Relaxed structures from a DFT study of interstitial H in amorphous Ga2O3

They can include metastable forms and reference structures, such as a clean host or a free molecule. Learned potentials proposed many of the starting structures, and made any amorphous part.

A periodic cell (Ga72HO108, charge +1), relaxed in HSE06:
181
Lattice="12.8758 0 0 0 12.8758 0 0 0 12.8758" pbc="T T T"
O 0.03 3.002 0.045
O 1.772 0.724 0.121
Ga 1.071 7.601 0.104
Ga 10.979 9.51 0.146
O 2.506 8.893 0.205
O 2.882 3.464 0.252
O 7.76 6.27 0.318
O 0.97 11.061 0.478
Ga 11.284 2.264 0.747
Ga 3.81 7.81 0.797
O 12.504 8.614 0.781
Ga 1.516 2.361 0.88
O 2.535 6.488 0.86
Ga 4.749 3.189 1.001
O 8.369 12.087 0.971
O 11.996 0.505 1.08
O 4.694 1.272 1.113
O 10.761 4.332 1.209
Ga 6.583 7.474 1.248
Ga 7.023 10.822 1.235
O 6.509 3.872 1.39
O 7.586 9.043 1.386
O 9.513 2.091 1.498
Ga 12.204 5.421 1.533
O 10.421 9.45 1.934
Ga 2.619 5.146 2.134
O 4.878 8.563 2.105
Ga 8.862 0.509 2.177
Ga 1.249 10.643 2.24
O 5.598 11.453 2.191
O 0.797 4.816 2.496
O 2.897 11.192 2.522
Ga 5.49 0.398 2.563
O 3.868 3.784 2.566
O 11.412 6.723 2.581
Ga 11.926 8.489 2.611
O 11.732 2.352 2.693
O 7.185 1.106 2.818
O 1.563 2.307 2.752
O 6.253 6.397 2.755
Ga 8.855 9.216 2.829
Ga 11.963 0.309 2.95
Ga 7.021 4.71 2.898
O 0.929 8.908 2.984
Ga 9.996 3.22 3.057
O 8.839 4.743 3.11
Ga 4.32 10.314 3.097
O 12.848 11.489 3.289
O 3.314 6.309 3.448
O 10.167 12.81 3.363
O 8.037 10.676 3.524
Ga 0.131 3.366 3.565
O 8.86 7.522 3.614
Ga 10.106 6.008 3.713
Ga 3.172 2.459 3.787
Ga 4.897 7.335 3.758
O 4.418 1.011 3.934
O 11.205 4.399 4.082
O 6.422 3.623 4.3
O 3.741 8.852 4.334
O 11.416 9.102 4.388
Ga 7.388 1.992 4.512
O 9.23 2.175 4.478
Ga 1.959 8.45 4.45
O 12.23 0.89 4.746
O 6.212 8.377 4.655
O 4.655 11.205 4.814
Ga 12.555 10.472 4.851
Ga 7.697 7.407 5.081
Ga 7.829 11.467 5.135
Ga 10.35 0.723 5.152
O 2.285 1.36 5.158
O 3.082 3.815 5.219
Ga 3.121 5.645 5.225
O 6.933 0.294 5.263
O 0.406 3.783 5.347
Ga 3.63 12.778 5.342
O 10.734 6.446 5.442
O 1.7 6.907 5.391
O 4.967 6.104 5.514
O 1.149 9.6 5.659
Ga 5.27 9.683 5.68
O 7.743 5.65 5.815
Ga 10.579 8.235 5.803
Ga 11.832 4.896 5.882
Ga 0.577 0.169 6.022
Ga 6.208 4.494 5.962
O 9.339 12.117 5.977
O 8.777 8.511 6.104
Ga 1.713 2.791 6.213
O 12.091 11.633 6.169
O 2.148 11.961 6.159
O 6.872 10.455 6.38
O 6.877 2.672 6.61
Ga 6.324 0.82 6.897
O 10.365 1.358 6.969
O 4.564 0.375 7.057
O 4.554 8.691 7.052
O 0.596 1.547 7.233
Ga 1.337 7.077 7.224
O 11.324 9.079 7.23
Ga 1.918 10.357 7.234
O 12.801 5.936 7.257
O 11.032 4.139 7.447
O 2.973 6.118 7.396
Ga 5.036 6.888 7.41
Ga 7.608 9.146 7.545
Ga 8.279 6.032 7.614
O 6.925 7.349 7.588
O 5.236 4.854 7.658
Ga 9.335 12.859 7.688
O 2.41 3.153 7.887
Ga 11.727 10.822 7.874
O 7.675 0.645 8.132
Ga 11.055 2.473 8.239
O 1.448 8.623 8.211
O 0.625 11.267 8.227
Ga 7.826 2.673 8.327
Ga 3.379 4.592 8.274
O 9.871 6.591 8.257
O 3.49 10.709 8.309
O 7.694 4.566 8.558
Ga 11.504 5.608 8.586
Ga 3.86 12.492 8.608
O 10.557 12.012 8.74
O 8.98 9.216 8.804
Ga 10.596 8.406 8.851
Ga 4.683 9.308 8.872
Ga 1.335 2.002 8.972
O 6.515 9.853 9.002
O 2.308 0.368 9.315
O 9.407 2.413 9.27
O 4.763 7.399 9.283
O 6.221 2.589 9.376
Ga 5.903 4.419 9.421
O 12.375 2.218 9.473
O 11.879 7.285 9.509
O 11.732 9.867 9.643
Ga 0.502 8.939 9.839
Ga 1.056 11.973 9.837
O 4.051 4.453 9.94
O 5.234 12.463 9.896
O 12.186 4.863 10.224
Ga 7.957 9.69 10.263
H 7.404 5.829 10.372
Ga 5.807 1.285 10.595
O 1.666 3.008 10.565
O 1.593 10.378 10.602
O 6.528 5.641 10.729
O 8.843 11.163 10.749
Ga 10.698 11.801 10.653
O 4.637 9.416 10.812
O 12.602 12.657 10.847
Ga 5.61 7.652 10.907
Ga 12.674 3.238 11.038
Ga 9.127 2.078 11.11
O 7.423 8.106 11.053
Ga 12.094 6.457 11.195
O 0.742 7.701 11.169
Ga 5.191 11.102 11.211
O 4.127 1.595 11.281
Ga 3.385 3.365 11.313
O 9.856 0.43 11.543
O 7.391 1.095 11.452
O 10.193 6.097 11.675
O 10.758 2.906 11.793
O 8.349 3.747 11.865
O 9.861 8.735 11.864
Ga 8.231 12.381 11.987
Ga 8.825 7.314 12.071
O 5.212 3.819 12.169
O 3.748 11.649 12.249
Ga 2.331 10.476 12.259
O 6.659 11.132 12.26
O 11.264 11.133 12.332
Ga 9.937 4.468 12.437
Ga 6.852 4.592 12.547
Ga 3.529 0.544 12.703
O 5.277 7.285 12.712
Ga 12.709 12.327 12.672
O 12.848 6.035 12.851

A periodic cell (Ga72HO108, charge +1), relaxed in r2SCAN:
181
Lattice="12.8758 0 0 0 12.8758 0 0 0 12.8758" pbc="T T T"
O 1.705 0.78 0.122
O 0.049 3.096 0.062
Ga 1.099 7.628 0.127
Ga 11.016 9.504 0.134
O 2.969 3.488 0.187
O 2.54 8.89 0.244
O 7.905 6.224 0.323
O 1.197 11.055 0.351
Ga 11.318 2.223 0.708
Ga 3.854 7.816 0.837
O 12.561 8.672 0.821
Ga 1.537 2.436 0.87
Ga 4.755 3.131 0.946
O 2.575 6.478 0.876
O 8.293 12.072 0.94
O 12.024 0.48 1.03
O 4.648 1.244 1.137
Ga 6.952 10.776 1.125
O 10.748 4.352 1.225
Ga 6.721 7.394 1.206
O 6.355 4.092 1.307
O 9.514 2.072 1.433
O 7.581 9.037 1.387
Ga 12.216 5.423 1.537
O 10.406 9.436 1.911
Ga 8.831 0.503 2.135
Ga 1.301 10.587 2.117
O 5.579 11.438 2.147
Ga 2.646 5.171 2.175
O 4.808 8.632 2.193
O 3.862 3.761 2.542
O 0.813 4.822 2.51
Ga 5.486 0.371 2.564
O 11.718 2.362 2.647
O 11.415 6.737 2.575
Ga 11.929 8.51 2.623
O 1.571 2.301 2.734
O 7.163 1.147 2.776
O 6.294 6.471 2.787
Ga 8.846 9.248 2.828
O 2.831 11.224 2.758
Ga 11.966 0.255 2.881
Ga 6.989 4.747 2.878
Ga 9.991 3.233 2.989
O 0.953 8.88 3
O 8.814 4.751 3.093
Ga 4.312 10.318 3.127
O 12.83 11.429 3.169
O 10.155 12.781 3.3
Ga 0.132 3.332 3.539
O 3.345 6.323 3.487
O 8.866 7.551 3.648
O 8.007 10.664 3.567
Ga 10.086 6.033 3.688
Ga 3.182 2.455 3.776
Ga 4.906 7.396 3.772
O 4.417 1.002 3.942
O 11.2 4.428 4.064
O 6.418 3.655 4.279
O 9.227 2.175 4.421
O 11.389 9.128 4.391
Ga 7.378 2.01 4.495
Ga 1.948 8.442 4.49
O 3.732 8.847 4.475
O 12.226 0.906 4.662
O 6.194 8.391 4.741
Ga 12.579 10.49 4.788
O 4.717 11.207 4.833
Ga 10.332 0.683 5.074
O 2.249 1.375 5.146
Ga 7.691 7.422 5.106
O 6.924 0.3 5.241
O 3.113 3.811 5.225
Ga 7.761 11.435 5.172
O 0.428 3.817 5.317
Ga 3.152 5.645 5.255
Ga 3.617 12.747 5.311
O 10.76 6.494 5.432
O 1.687 6.87 5.432
O 4.979 6.086 5.583
O 1.091 9.57 5.69
Ga 11.946 5.035 5.756
Ga 10.53 8.293 5.819
Ga 5.195 9.666 5.77
Ga 0.583 0.208 5.942
O 7.744 5.681 5.882
O 9.322 12.076 5.945
Ga 6.205 4.514 5.983
O 12.065 11.674 6.084
O 2.108 11.948 6.071
Ga 1.731 2.819 6.204
O 8.729 8.499 6.194
O 6.812 10.47 6.482
O 6.841 2.685 6.586
Ga 6.274 0.828 6.868
O 10.293 1.376 6.878
O 4.517 0.401 7.021
H 10.025 4.151 7.108
O 0.516 1.588 7.185
O 4.514 8.674 7.181
Ga 1.904 10.387 7.216
O 12.796 5.891 7.281
Ga 1.349 7.075 7.269
O 11.248 9.136 7.268
O 10.962 4.099 7.351
O 2.972 6.113 7.489
Ga 4.991 6.882 7.527
Ga 9.289 12.842 7.636
Ga 8.215 6.086 7.718
O 6.866 7.364 7.745
Ga 7.514 9.167 7.652
O 5.248 4.884 7.764
Ga 11.696 10.893 7.802
O 2.403 3.157 7.892
O 7.646 0.64 8.088
Ga 11.06 2.296 8.225
O 1.421 8.632 8.23
O 0.587 11.303 8.171
Ga 7.785 2.615 8.344
O 9.873 6.598 8.255
O 3.468 10.769 8.257
Ga 3.4 4.569 8.355
O 7.754 4.514 8.533
Ga 11.499 5.723 8.618
Ga 3.901 12.543 8.635
O 10.569 12.105 8.701
Ga 1.298 1.989 8.928
Ga 10.53 8.523 8.928
O 8.87 9.223 8.904
Ga 4.548 9.316 9.022
O 2.277 0.387 9.239
O 9.425 2.366 9.237
O 6.389 9.88 9.163
O 12.352 2.246 9.444
O 6.207 2.593 9.386
O 4.722 7.417 9.449
Ga 5.985 4.431 9.493
O 11.865 7.395 9.511
O 11.677 9.978 9.662
Ga 0.442 8.972 9.842
Ga 1.046 11.991 9.788
O 5.263 12.6 9.896
O 4.042 4.397 10.033
O 12.238 4.927 10.167
Ga 7.836 9.744 10.402
O 1.578 2.995 10.531
O 1.525 10.393 10.549
Ga 10.793 11.745 10.645
O 4.209 9.702 10.844
O 8.95 11.107 10.788
O 12.624 12.697 10.827
Ga 5.767 1.572 10.875
O 6.475 5.525 10.876
Ga 5.784 7.245 10.93
Ga 12.632 3.276 11.027
Ga 9.167 2.036 11.096
O 7.439 8.089 11.124
Ga 5.196 11.226 11.131
O 3.929 1.472 11.232
Ga 3.272 3.232 11.24
Ga 12.096 6.509 11.209
O 0.731 7.744 11.188
O 7.434 1.048 11.429
O 9.928 0.414 11.543
O 10.234 6.024 11.582
O 10.819 2.907 11.763
O 10.021 8.626 11.802
O 8.418 3.65 11.881
O 5.503 3.228 12.032
Ga 8.887 7.253 11.986
Ga 2.601 10.337 12.024
Ga 8.303 12.365 11.953
O 6.723 10.949 12.103
Ga 6.884 4.499 12.422
Ga 9.951 4.455 12.447
O 11.367 11.124 12.351
O 3.872 11.66 12.402
Ga 12.865 12.31 12.653
Ga 3.458 0.497 12.754
O 5.339 7.308 12.771
O 12.857 6.066 12.862

A periodic cell (Ga72HO108, charge +1), relaxed in HSE06:
181
Lattice="12.8758 0 0 0 12.8758 0 0 0 12.8758" pbc="T T T"
O 12.746 6.185 0.003
O 1.69 0.824 0.102
O 0.045 3.155 0.061
Ga 1.093 7.647 0.118
O 2.972 3.499 0.178
O 2.552 8.896 0.204
Ga 11.12 9.489 0.178
O 7.925 6.226 0.337
O 1.219 11.1 0.325
Ga 11.332 2.244 0.719
Ga 3.86 7.83 0.81
Ga 1.526 2.47 0.862
Ga 4.745 3.132 0.948
O 2.572 6.495 0.861
O 12.697 8.809 0.946
O 8.276 12.073 0.946
O 12.024 0.495 1.022
O 4.625 1.25 1.15
Ga 6.935 10.781 1.132
O 10.733 4.361 1.181
Ga 6.747 7.391 1.203
O 6.335 4.111 1.314
O 9.522 2.074 1.444
O 7.575 9.046 1.389
Ga 12.198 5.42 1.52
O 10.409 9.381 1.901
Ga 8.825 0.509 2.122
Ga 1.247 10.483 2.058
Ga 2.641 5.187 2.161
O 4.786 8.635 2.189
O 5.565 11.44 2.157
O 3.842 3.767 2.53
O 0.807 4.838 2.486
Ga 5.473 0.373 2.563
O 11.719 2.388 2.641
O 11.415 6.727 2.582
O 1.563 2.33 2.723
Ga 11.938 8.485 2.676
O 2.772 11.131 2.716
O 7.154 1.143 2.769
O 6.306 6.478 2.782
Ga 8.849 9.243 2.82
Ga 11.962 0.211 2.863
Ga 6.995 4.751 2.878
Ga 9.992 3.228 2.997
O 8.819 4.746 3.091
O 0.947 8.841 3.098
Ga 4.281 10.32 3.123
O 12.811 11.385 3.136
O 10.149 12.789 3.282
Ga 0.129 3.356 3.531
O 3.367 6.321 3.473
O 8.015 10.652 3.57
Ga 10.09 6.025 3.689
Ga 4.911 7.415 3.74
O 8.871 7.55 3.655
Ga 3.167 2.455 3.765
O 4.395 0.997 3.931
O 11.192 4.428 4.074
O 6.437 3.659 4.284
O 9.223 2.167 4.42
O 11.378 9.146 4.394
Ga 7.377 2.008 4.475
O 3.749 8.838 4.49
O 12.224 0.882 4.63
Ga 1.97 8.44 4.55
O 6.189 8.367 4.749
Ga 12.605 10.483 4.778
O 4.683 11.2 4.83
Ga 10.339 0.685 5.057
O 2.244 1.387 5.139
Ga 7.69 7.411 5.103
O 6.912 0.312 5.233
O 3.101 3.814 5.21
Ga 3.184 5.636 5.22
Ga 7.758 11.445 5.159
O 0.422 3.828 5.31
Ga 3.607 12.755 5.318
O 10.781 6.502 5.42
O 1.76 6.862 5.489
O 4.98 6.057 5.614
O 1.1 9.578 5.717
Ga 11.944 5.038 5.777
Ga 10.524 8.292 5.798
Ga 5.186 9.656 5.761
Ga 0.578 0.221 5.931
O 7.746 5.681 5.888
O 9.31 12.107 5.923
Ga 6.212 4.517 5.995
O 12.075 11.675 6.064
O 2.094 11.963 6.067
Ga 1.727 2.83 6.197
O 8.729 8.488 6.185
O 6.813 10.461 6.454
O 6.822 2.7 6.6
Ga 6.263 0.849 6.855
O 10.334 1.365 6.877
O 4.513 0.408 7.016
H 10.023 4.209 7.135
O 0.529 1.598 7.172
O 4.541 8.678 7.201
O 11.239 9.167 7.228
Ga 1.887 10.409 7.23
O 12.809 5.892 7.299
Ga 1.378 7.061 7.321
O 10.957 4.116 7.356
O 3.001 6.16 7.612
Ga 4.989 6.881 7.561
Ga 7.512 9.157 7.619
Ga 9.284 12.867 7.613
Ga 8.225 6.087 7.72
O 6.876 7.36 7.743
O 5.253 4.89 7.795
Ga 11.676 10.918 7.777
O 2.391 3.191 7.884
O 7.64 0.654 8.06
Ga 11.04 2.329 8.225
O 9.894 6.597 8.219
O 1.402 8.645 8.241
O 3.465 10.78 8.24
O 0.562 11.322 8.169
Ga 7.772 2.623 8.347
Ga 3.408 4.575 8.385
O 7.757 4.519 8.534
Ga 3.884 12.553 8.626
Ga 11.534 5.742 8.666
O 10.491 12.05 8.693
Ga 10.525 8.521 8.841
Ga 1.289 2.02 8.916
O 8.868 9.226 8.877
Ga 4.556 9.33 9.027
O 6.401 9.89 9.144
O 2.263 0.41 9.226
O 9.411 2.352 9.229
O 12.354 2.327 9.419
O 6.221 2.599 9.41
Ga 5.992 4.431 9.51
O 4.794 7.445 9.489
O 11.847 7.436 9.488
O 11.651 9.995 9.646
Ga 0.425 9.008 9.838
Ga 1.034 12.018 9.777
O 5.241 12.609 9.884
O 4.057 4.378 10.054
O 12.235 5.023 10.245
Ga 7.813 9.734 10.353
O 1.571 3.014 10.523
O 1.528 10.426 10.524
Ga 10.803 11.67 10.635
O 4.201 9.748 10.823
O 12.598 12.688 10.814
Ga 5.772 1.569 10.885
O 6.496 5.504 10.907
Ga 12.632 3.356 11.018
Ga 5.856 7.235 10.954
O 9.026 10.894 10.985
Ga 9.16 1.969 11.08
O 7.536 8.088 11.15
Ga 5.176 11.264 11.14
O 3.932 1.474 11.241
Ga 3.258 3.221 11.238
O 0.623 7.844 11.229
Ga 11.877 6.703 11.282
O 7.429 0.974 11.396
O 10.073 5.856 11.381
O 9.893 0.328 11.466
O 10.824 2.836 11.757
O 8.398 3.545 11.916
Ga 8.937 7.181 11.976
O 10.463 8.206 11.953
Ga 2.59 10.361 12.008
Ga 8.3 12.296 11.952
O 5.523 3.193 12.053
O 6.697 10.967 12.108
Ga 9.937 4.379 12.402
Ga 6.898 4.45 12.434
O 11.394 11.095 12.358
O 3.859 11.682 12.402
Ga 12.865 12.329 12.639
Ga 3.438 0.511 12.762
O 5.369 7.348 12.769

A periodic cell (Ga72HO108, charge -1), relaxed in r2SCAN:
181
Lattice="12.8758 0 0 0 12.8758 0 0 0 12.8758" pbc="T T T"
O 12.685 6.22 0.031
O 12.848 3.105 0.051
Ga 1.059 7.669 0.136
Ga 11.07 9.523 0.178
O 2.705 3.68 0.338
O 2.525 8.972 0.296
O 1.228 11.152 0.324
O 7.847 6.247 0.373
Ga 11.256 2.219 0.696
O 2.513 6.509 0.749
Ga 3.82 7.805 0.775
Ga 1.45 2.412 0.865
O 12.677 8.881 0.945
O 8.266 12.065 0.949
O 12.088 0.512 1.02
O 4.759 1.277 1.093
Ga 6.931 10.765 1.08
Ga 4.93 3.154 1.154
O 10.682 4.343 1.192
Ga 6.666 7.444 1.253
O 6.684 3.796 1.4
O 7.582 9.06 1.418
O 9.486 2.02 1.477
Ga 12.167 5.382 1.524
Ga 2.619 5.004 1.875
O 10.381 9.423 1.912
Ga 1.218 10.402 2.014
O 5.515 11.387 2.048
O 4.844 8.533 2.147
Ga 8.817 0.457 2.203
O 0.79 4.786 2.448
Ga 5.486 0.31 2.532
O 11.697 2.365 2.638
O 3.896 3.671 2.595
O 11.396 6.718 2.576
O 1.508 2.26 2.735
Ga 11.895 8.48 2.674
O 2.748 11.004 2.727
O 6.28 6.377 2.753
Ga 11.995 0.221 2.872
O 7.16 1.005 2.916
Ga 7.065 4.696 2.914
Ga 8.835 9.311 2.878
Ga 9.986 3.194 3.034
Ga 4.291 10.205 3.047
O 0.909 8.761 3.078
O 12.822 11.358 3.125
O 8.868 4.742 3.17
O 3.334 6.193 3.274
O 10.193 12.744 3.308
Ga 0.096 3.354 3.562
O 8.878 7.573 3.62
O 7.992 10.722 3.639
Ga 10.118 6.019 3.736
O 4.302 0.852 3.831
Ga 3.122 2.346 3.751
Ga 4.881 7.27 3.756
O 11.226 4.392 4.105
O 6.421 3.62 4.292
O 9.221 2.117 4.442
O 3.726 8.722 4.43
O 11.338 9.148 4.389
Ga 1.945 8.356 4.516
O 12.252 0.89 4.643
Ga 7.368 1.978 4.626
O 6.182 8.346 4.668
O 4.728 11.088 4.699
Ga 12.607 10.461 4.773
Ga 3.148 5.503 5.001
Ga 10.37 0.666 5.101
O 2.216 1.294 5.144
Ga 7.699 7.445 5.058
O 3.119 3.699 5.199
Ga 7.674 11.54 5.238
Ga 3.565 12.581 5.199
O 0.44 3.796 5.347
O 6.809 0.37 5.445
O 10.772 6.483 5.446
O 4.916 6.037 5.484
O 1.826 6.769 5.453
O 1.032 9.442 5.717
Ga 5.194 9.6 5.707
O 7.743 5.718 5.802
Ga 10.539 8.271 5.821
Ga 0.59 0.187 5.943
Ga 11.871 4.925 5.903
Ga 6.236 4.533 5.969
O 12.038 11.66 6.045
O 2.027 11.805 5.952
O 9.269 12.162 5.975
Ga 1.726 2.761 6.214
O 8.731 8.494 6.178
O 6.771 10.43 6.463
O 6.927 2.785 6.599
O 4.437 0.066 6.825
O 10.443 1.379 6.908
Ga 6.081 0.987 7.09
O 0.604 1.528 7.234
O 4.508 8.672 7.161
O 11.239 9.175 7.238
Ga 1.835 10.319 7.216
O 12.831 5.974 7.284
Ga 1.428 7.04 7.291
O 11.058 4.193 7.47
Ga 4.957 6.878 7.531
Ga 8.3 6.129 7.604
Ga 7.497 9.153 7.62
Ga 9.296 0.102 7.662
O 5.296 4.903 7.714
O 3.043 6.199 7.702
O 6.863 7.362 7.686
Ga 11.646 10.931 7.779
O 2.421 3.188 7.885
O 7.666 0.754 8.147
O 0.554 11.339 8.14
Ga 11.125 2.493 8.203
O 9.911 6.695 8.204
O 1.411 8.63 8.244
H 5.199 1.633 8.332
Ga 7.905 2.745 8.313
O 3.373 10.713 8.28
Ga 3.457 4.564 8.36
O 7.81 4.628 8.479
Ga 3.821 12.505 8.496
Ga 11.532 5.684 8.628
O 10.476 12.059 8.709
Ga 10.503 8.5 8.84
O 8.853 9.275 8.873
Ga 1.383 2.062 9.012
Ga 4.506 9.308 9.018
O 9.498 2.401 9.233
O 6.355 9.891 9.173
O 2.312 0.408 9.305
O 12.443 2.345 9.467
Ga 6.103 4.555 9.472
O 11.846 7.429 9.505
O 4.798 7.453 9.468
O 11.64 9.999 9.649
O 6.61 2.812 9.706
Ga 0.397 8.98 9.833
Ga 1.033 12.014 9.759
O 5.184 12.493 9.804
O 4.19 4.43 9.991
O 12.242 5.036 10.28
Ga 5.819 1.316 10.396
Ga 7.806 9.773 10.36
O 1.49 10.42 10.534
O 1.721 3.111 10.604
Ga 10.795 11.703 10.621
O 12.593 12.703 10.796
O 6.64 5.616 10.861
Ga 5.862 7.278 10.937
O 4.153 9.686 10.854
Ga 9.089 2.008 11.047
Ga 12.702 3.384 11.037
O 9.042 10.906 11.008
Ga 5.163 11.183 11.12
O 0.631 7.845 11.244
O 7.529 8.15 11.186
O 7.368 0.915 11.341
O 4.219 1.735 11.281
Ga 11.856 6.684 11.277
Ga 3.434 3.495 11.422
O 10.029 5.86 11.404
O 9.882 0.371 11.472
O 10.749 2.844 11.755
O 8.296 3.56 11.943
Ga 8.895 7.186 11.994
O 10.424 8.222 11.972
Ga 2.569 10.398 12.017
Ga 8.315 12.322 11.958
O 6.699 10.921 12.065
O 3.851 11.759 12.309
O 5.068 4.029 12.421
Ga 9.87 4.364 12.408
O 11.373 11.13 12.361
Ga 6.859 4.597 12.495
Ga 3.57 0.638 12.64
Ga 12.861 12.334 12.612
O 5.347 7.377 12.737
O 1.803 0.862 12.874

A periodic cell (Ga72HO108, charge -1), relaxed in HSE06:
181
Lattice="12.8758 0 0 0 12.8758 0 0 0 12.8758" pbc="T T T"
O 1.825 0.871 0.03
O 12.847 3.085 0.034
O 12.683 6.227 0.026
Ga 1.058 7.672 0.124
Ga 11.069 9.502 0.187
O 2.684 3.71 0.321
O 2.524 8.971 0.269
O 1.206 11.153 0.327
O 7.834 6.256 0.364
Ga 11.26 2.224 0.704
O 2.509 6.527 0.758
Ga 3.815 7.817 0.769
Ga 1.455 2.426 0.861
O 8.258 12.08 0.947
O 12.074 0.505 1.025
O 12.677 8.872 0.951
O 4.78 1.276 1.1
Ga 6.931 10.773 1.087
Ga 4.954 3.148 1.161
O 10.695 4.341 1.181
Ga 6.66 7.451 1.249
O 6.69 3.811 1.405
O 7.573 9.067 1.427
O 9.494 2.031 1.492
Ga 12.165 5.392 1.517
Ga 2.619 5.006 1.859
O 10.383 9.411 1.919
Ga 1.212 10.412 2.022
O 4.84 8.533 2.143
O 5.528 11.388 2.071
Ga 8.812 0.47 2.198
O 0.788 4.792 2.433
Ga 5.489 0.309 2.545
O 11.705 2.367 2.644
O 3.887 3.659 2.572
O 11.401 6.718 2.579
O 1.51 2.283 2.729
Ga 11.9 8.478 2.68
O 2.756 10.991 2.702
O 6.29 6.384 2.75
Ga 11.982 0.215 2.876
O 7.16 1.01 2.925
Ga 7.078 4.706 2.916
Ga 8.834 9.304 2.877
Ga 9.995 3.195 3.042
O 0.907 8.773 3.088
Ga 4.292 10.202 3.054
O 12.82 11.359 3.134
O 8.881 4.745 3.166
O 3.35 6.18 3.266
O 10.181 12.761 3.307
Ga 0.102 3.37 3.551
O 8.883 7.574 3.631
Ga 3.118 2.346 3.744
Ga 10.126 6.018 3.737
Ga 4.885 7.268 3.749
O 8.009 10.712 3.652
O 4.294 0.848 3.83
O 11.231 4.394 4.104
O 6.441 3.631 4.295
O 3.73 8.715 4.418
O 11.352 9.141 4.396
O 9.222 2.127 4.452
Ga 1.951 8.357 4.517
O 12.239 0.869 4.646
Ga 7.371 1.984 4.632
O 6.18 8.335 4.673
O 4.707 11.078 4.711
Ga 12.615 10.454 4.778
Ga 3.159 5.503 4.988
Ga 10.366 0.68 5.103
O 2.216 1.298 5.137
Ga 7.7 7.443 5.062
O 3.109 3.702 5.181
Ga 7.69 11.542 5.24
Ga 3.562 12.588 5.209
O 0.436 3.792 5.339
O 6.817 0.371 5.445
O 10.781 6.48 5.442
O 4.918 6.026 5.484
O 1.847 6.773 5.457
O 1.054 9.452 5.714
Ga 5.205 9.596 5.706
O 7.741 5.721 5.808
Ga 10.54 8.264 5.816
Ga 0.587 0.188 5.944
Ga 11.877 4.923 5.904
Ga 6.237 4.539 5.972
O 2.024 11.816 5.956
O 9.275 12.18 5.974
O 12.055 11.645 6.056
Ga 1.727 2.764 6.204
O 8.737 8.483 6.179
O 6.787 10.421 6.45
O 6.916 2.787 6.598
O 4.436 0.073 6.831
O 10.456 1.379 6.92
Ga 6.087 0.983 7.087
O 0.623 1.529 7.227
O 4.524 8.676 7.162
O 11.235 9.169 7.233
Ga 1.833 10.328 7.22
O 12.837 5.976 7.28
Ga 1.435 7.039 7.293
O 11.075 4.193 7.472
Ga 4.958 6.884 7.544
Ga 8.299 6.126 7.608
Ga 7.502 9.146 7.614
Ga 9.306 0.106 7.662
O 5.289 4.913 7.72
O 3.045 6.211 7.724
O 6.867 7.361 7.68
Ga 11.65 10.919 7.782
O 2.416 3.205 7.875
O 7.676 0.76 8.133
Ga 11.113 2.503 8.216
O 9.914 6.681 8.197
O 1.397 8.632 8.238
O 0.552 11.332 8.151
H 5.197 1.626 8.331
Ga 7.892 2.744 8.315
O 3.377 10.714 8.272
Ga 3.453 4.572 8.366
O 7.796 4.626 8.473
Ga 3.82 12.505 8.499
Ga 11.541 5.684 8.624
O 10.467 12.037 8.703
Ga 10.508 8.486 8.827
O 8.856 9.248 8.869
Ga 1.387 2.066 8.998
Ga 4.522 9.32 9.016
O 9.487 2.409 9.235
O 6.369 9.893 9.16
O 2.302 0.405 9.297
O 12.446 2.34 9.461
Ga 6.095 4.553 9.471
O 11.837 7.416 9.507
O 4.813 7.467 9.471
O 11.639 9.986 9.642
O 6.593 2.81 9.696
Ga 0.399 8.984 9.831
Ga 1.025 12.017 9.764
O 5.174 12.497 9.814
O 4.184 4.428 9.994
O 12.233 5.027 10.28
Ga 7.811 9.756 10.342
Ga 5.815 1.318 10.403
O 1.488 10.425 10.537
O 1.725 3.107 10.591
Ga 10.775 11.692 10.616
O 4.156 9.706 10.841
O 12.58 12.678 10.805
O 6.626 5.609 10.864
Ga 5.864 7.274 10.943
Ga 9.088 2.003 11.048
Ga 12.714 3.378 11.028
O 9.017 10.909 10.992
Ga 5.158 11.193 11.133
O 0.618 7.847 11.238
O 7.528 8.147 11.184
O 7.367 0.92 11.335
O 4.223 1.735 11.296
Ga 11.851 6.676 11.275
Ga 3.434 3.493 11.426
O 10.029 5.856 11.417
O 9.866 0.358 11.457
O 10.74 2.828 11.763
O 8.294 3.559 11.946
Ga 8.892 7.179 11.993
O 10.416 8.212 11.983
Ga 2.559 10.412 12.021
Ga 8.298 12.319 11.953
O 6.688 10.941 12.081
O 3.842 11.764 12.313
O 5.071 4.018 12.43
Ga 9.874 4.352 12.403
O 11.343 11.108 12.358
Ga 6.859 4.595 12.495
Ga 12.814 12.306 12.62
Ga 3.579 0.642 12.657
O 5.342 7.387 12.736
